Relaxed crystal structures

Li5NiSb2 (Pmmn), relaxed in r2SCAN:
{"group": "Pmmn", "origin": 2, "cell": {"a": 4.419, "b": 8.514, "c": 7.793}, "sites": [["Ni", "2a", 0.25, 0.25, 0.2429], ["Sb", "2a", 0.25, 0.25, 0.5638], ["Sb", "2b", 0.25, 0.75, 0.9098], ["Li", "2b", 0.25, 0.75, 0.2544], ["Li", "4e", 0.25, 0.5861, 0.5936], ["Li", "4e", 0.25, 0.0857, 0.9266]]}

Li5NiSb2 (P-4m2), relaxed in r2SCAN:
{"group": "P-4m2", "cell": {"a": 4.424, "c": 6.483}, "sites": [["Ni", "1a", 0, 0, 0], ["Li", "1b", 0.5, 0.5, 0], ["Li", "1c", 0.5, 0.5, 0.5], ["Li", "1d", 0, 0, 0.5], ["Sb", "2g", 0, 0.5, 0.234], ["Li", "2g", 0, 0.5, 0.7788]]}

K5PdSb2 (R-3m), relaxed in r2SCAN:
{"group": "R-3m", "cell": {"a": 5.896, "c": 28.724}, "sites": [["Pd", "3a", 0, 0, 0], ["Sb", "6c", 0, 0, 0.09], ["K", "6c", 0, 0, 0.2184], ["K", "6c", 0, 0, 0.3623], ["K", "3b", 0, 0, 0.5]]}

Na5RhSb2 (Ibam), relaxed in r2SCAN:
{"group": "Ibam", "cell": {"a": 7.502, "b": 14.982, "c": 6.783}, "sites": [["Rh", "4a", 0, 0, 0.25], ["Na", "4b", 0.5, 0, 0.25], ["Na", "8g", 0, 0.2585, 0.25], ["Na", "8j", 0.7804, 0.1122, 0], ["Sb", "8j", 0.2017, 0.1044, 0]]}

Li5NiSb2 (P-6m2), relaxed in r2SCAN:
{"group": "P-6m2", "cell": {"a": 4.442, "c": 8.465}, "sites": [["Ni", "1a", 0, 0, 0], ["Sb", "1c", "1/3", "2/3", 0], ["Li", "1b", 0, 0, 0.5], ["Sb", "1f", "2/3", "1/3", 0.5], ["Li", "2h", "1/3", "2/3", 0.3411], ["Li", "2i", "2/3", "1/3", 0.1641]]}
